Relaxed surfaces of CTi2B2 (R-3m)

Miller indices refer to the conventional cell with roughly a = 3.0 Å, c = 17.2 Å. A slab's termination, or an adsorbate's site, needn't be the most stable one. Unless it was free, the lattice is the bulk crystal's, which may come from another functional.

A (01-15) slab (12 B, 6 C and 12 Ti atoms), relaxed in r2SCAN:
30
Lattice="3.0417 0 0 1.5208 7.2208 0 0 0 25.8126" pbc="T T F"
B 3.042 2.308 7.451
C 3.042 5.628 7.579
Ti 1.521 4.127 7.677
Ti 1.521 7.068 7.79
B 1.521 1.724 7.906
B 1.521 0.69 9.42
Ti 3.042 2.528 9.761
C 1.521 4.005 9.758
Ti 3.042 5.501 9.816
B 3.042 0.096 10.076
B 1.521 6.316 11.531
Ti 1.521 0.927 11.826
C 3.042 2.41 11.86
Ti 1.521 3.908 11.903
B 3.042 5.724 12.178
B 3.042 4.727 13.635
Ti 1.521 6.544 13.909
C 1.521 0.82 13.953
Ti 3.042 2.304 13.987
B 1.521 4.135 14.281
B 1.521 3.135 15.736
Ti 3.042 4.95 15.997
Ti 1.521 0.702 16.051
C 1.521 6.447 16.055
B 3.042 2.54 16.392
B 3.042 1.507 17.907
Ti 1.521 3.383 18.023
Ti 1.521 6.324 18.135
C 3.041 4.824 18.234
B 1.521 0.923 18.362

A (01-18) slab (14 B, 7 C and 14 Ti atoms), relaxed in r2SCAN with the first 13 atoms held:
35
Lattice="3.0417 0 0 0 9.0669 0 0 0 26.1497" pbc="T T F"
C 1.521 3.848 11.054
Ti 0 5.286 11.426
B 0 7.723 11.635
B 1.521 7 12.138
Ti 1.521 0.37 12.347
C 0 1.807 12.719
Ti 1.521 3.245 13.091
B 1.521 5.682 13.301
B 0 4.959 13.803
Ti 0 7.396 14.012
C 1.521 8.834 14.385
Ti 0 1.204 14.757
B 0 3.641 14.966
Ti 0 6.634 7.448
C 1.521 7.961 7.622
Ti 0 0.322 8.212
B 0 2.705 8.394
B 1.521 2.037 8.701
Ti 1.521 4.4 9.051
C 0 5.864 9.319
Ti 1.521 7.342 9.799
B 1.521 0.699 9.962
B 0 9.038 10.466
Ti 0 2.398 10.705
B 1.521 2.901 15.475
Ti 1.521 5.352 15.66
C 0 6.782 16.053
Ti 1.521 8.241 16.391
B 1.521 1.595 16.691
B 0 0.902 17.202
Ti 0 3.332 17.268
C 1.521 4.703 17.778
Ti 0 6.171 18.075
B 0 8.511 18.241
B 1.521 7.839 18.585
